Relaxed crystal structures

Al3VO7 (R3m), relaxed in r2SCAN:
{"group": "R3m", "cell": {"a": 7.854, "c": 6.748}, "sites": [["Al", "9b", 0.1227, 0.8773, 0], ["V", "3a", 0, 0, 0.5902], ["O", "3a", 0, 0, 0.8572], ["O", "9b", 0.2025, 0.7975, 0.7755], ["O", "9b", 0.218, 0.782, 0.1794]]}

Al3VO7 (C2), relaxed in r2SCAN:
{"group": "C2", "cell": {"a": 9.002, "b": 3.72, "c": 6.415, "beta": 96.53}, "sites": [["V", "2a", 0, 0, 0], ["Al", "2b", 0, 0.7666, 0.5], ["Al", "4c", 0.7865, 0.2661, 0.3398], ["O", "4c", 0.0852, 0.7767, 0.2257], ["O", "4c", 0.868, 0.2526, 0.0911], ["O", "4c", 0.8017, 0.7658, 0.3936], ["O", "2b", 0, 0.2685, 0.5]]}

Al3VO7 (R3), relaxed in r2SCAN:
{"group": "R3", "cell": {"a": 7.42, "c": 6.599}, "sites": [["Al", "9b", 0.7631, 0.8303, 0.15], ["V", "3a", 0, 0, 0.5567], ["O", "3a", 0, 0, 0.0145], ["O", "9b", 0.2243, 0.1578, 0.3262], ["O", "9b", 0.772, 0.7935, 0.6516]]}

AlVO4 (P2/c), relaxed in r2SCAN:
{"group": "P2/c", "cell": {"a": 4.346, "b": 5.354, "c": 4.693, "beta": 90.03}, "sites": [["Al", "2f", 0.5, 0.6626, 0.25], ["V", "2e", 0, 0.1771, 0.25], ["O", "4g", 0.2279, 0.8807, 0.4264], ["O", "4g", 0.2675, 0.3797, 0.4119]]}

Ga3VO7 (C2), relaxed in r2SCAN:
{"group": "C2", "cell": {"a": 9.306, "b": 3.886, "c": 6.536, "beta": 97.39}, "sites": [["V", "2a", 0, 0, 0], ["Ga", "2b", 0, 0.756, 0.5], ["Ga", "4c", 0.7847, 0.255, 0.3323], ["O", "4c", 0.081, 0.7691, 0.2158], ["O", "4c", 0.8692, 0.2391, 0.084], ["O", "4c", 0.7991, 0.7547, 0.3928], ["O", "2b", 0, 0.2586, 0.5]]}
